Relaxed structures: In0.1875Al0.8125N/Al0.125Ga0.875N on GaN(0001)

Each layer is strained to the substrate's lattice, and an alloy is one quasirandom cell.

A superlattice of the two layers (Al23Ga21In4N48), relaxed in r2SCAN:
96
Lattice="6.364 0 0 -3.182 5.5114 0 0 0 30.8416" pbc="T T T"
N 3.182 1.687 0.671
N -1.457 4.671 0.665
N 1.457 4.671 0.665
N 0 1.841 0.752
Al 1.602 0.915 1.317
Al 4.762 0.915 1.317
Al 0 3.689 1.314
In 3.182 3.677 1.309
N 1.595 0.922 3.24
N 4.769 0.922 3.24
N 0 3.682 3.226
N 3.182 3.677 3.432
Al 0 1.847 3.824
Al 3.182 1.83 3.882
Al -1.576 4.6 3.863
Al 1.576 4.6 3.863
N 0 1.855 5.734
N -1.579 4.596 5.743
N 1.579 4.596 5.743
N 3.182 1.843 5.779
Al 1.585 0.91 6.308
Al 4.779 0.91 6.308
Al 0 3.697 6.339
Al 3.182 3.706 6.331
N 1.576 0.785 8.158
N 4.788 0.785 8.158
N 0 3.808 8.237
N 3.182 3.825 8.268
In 3.182 1.828 8.947
Al -1.573 4.616 8.885
Al 1.573 4.616 8.885
In 0 1.844 8.996
N -1.461 4.681 10.82
N 1.461 4.681 10.82
N 3.182 1.699 11.08
N 0 1.839 11.152
Al 1.602 0.891 11.628
Al 4.763 0.891 11.628
Al 0 3.72 11.563
In 3.182 3.727 11.583
N 1.59 0.89 13.535
N 4.774 0.89 13.535
N 0 3.694 13.491
N 3.182 3.676 13.712
Al 0 1.837 14.083
Al 3.182 1.809 14.131
Al -1.573 4.589 14.168
Al 1.573 4.589 14.168
N 3.182 1.816 16.016
N 0 1.877 15.999
N -1.544 4.568 16.051
N 1.544 4.568 16.051
Ga 3.182 3.663 16.645
Ga 1.585 0.915 16.657
Ga 4.779 0.915 16.657
Al 0 3.662 16.665
N 1.589 0.913 18.613
N 4.775 0.913 18.613
N 0 3.662 18.563
N 3.182 3.665 18.609
Ga 0 1.835 19.242
Ga 3.182 1.83 19.247
Ga -1.585 4.582 19.232
Ga 1.585 4.582 19.232
N 0 1.833 21.197
N 3.182 1.829 21.209
N -1.587 4.587 21.197
N 1.587 4.587 21.197
Ga 1.587 0.912 21.84
Ga 4.777 0.912 21.84
Ga 0 3.667 21.84
Ga 3.182 3.671 21.83
N 1.554 0.934 23.808
N 4.81 0.934 23.808
N 0 3.632 23.801
N 3.182 3.675 23.786
Al 0 1.838 24.414
Ga 3.182 1.835 24.413
Ga -1.588 4.588 24.423
Ga 1.588 4.588 24.423
N 0 1.88 26.316
N 3.182 1.84 26.368
N -1.558 4.572 26.388
N 1.558 4.572 26.388
Ga 1.578 0.925 26.977
Ga 4.786 0.925 26.977
Al 0 3.663 26.975
Ga 3.182 3.676 27.012
N 1.577 0.927 28.93
N 4.786 0.927 28.93
N 0 3.66 28.874
N 3.182 3.675 28.984
Ga 0 1.846 29.598
Ga 3.182 1.812 29.566
Ga -1.562 4.604 29.557
Ga 1.562 4.604 29.557
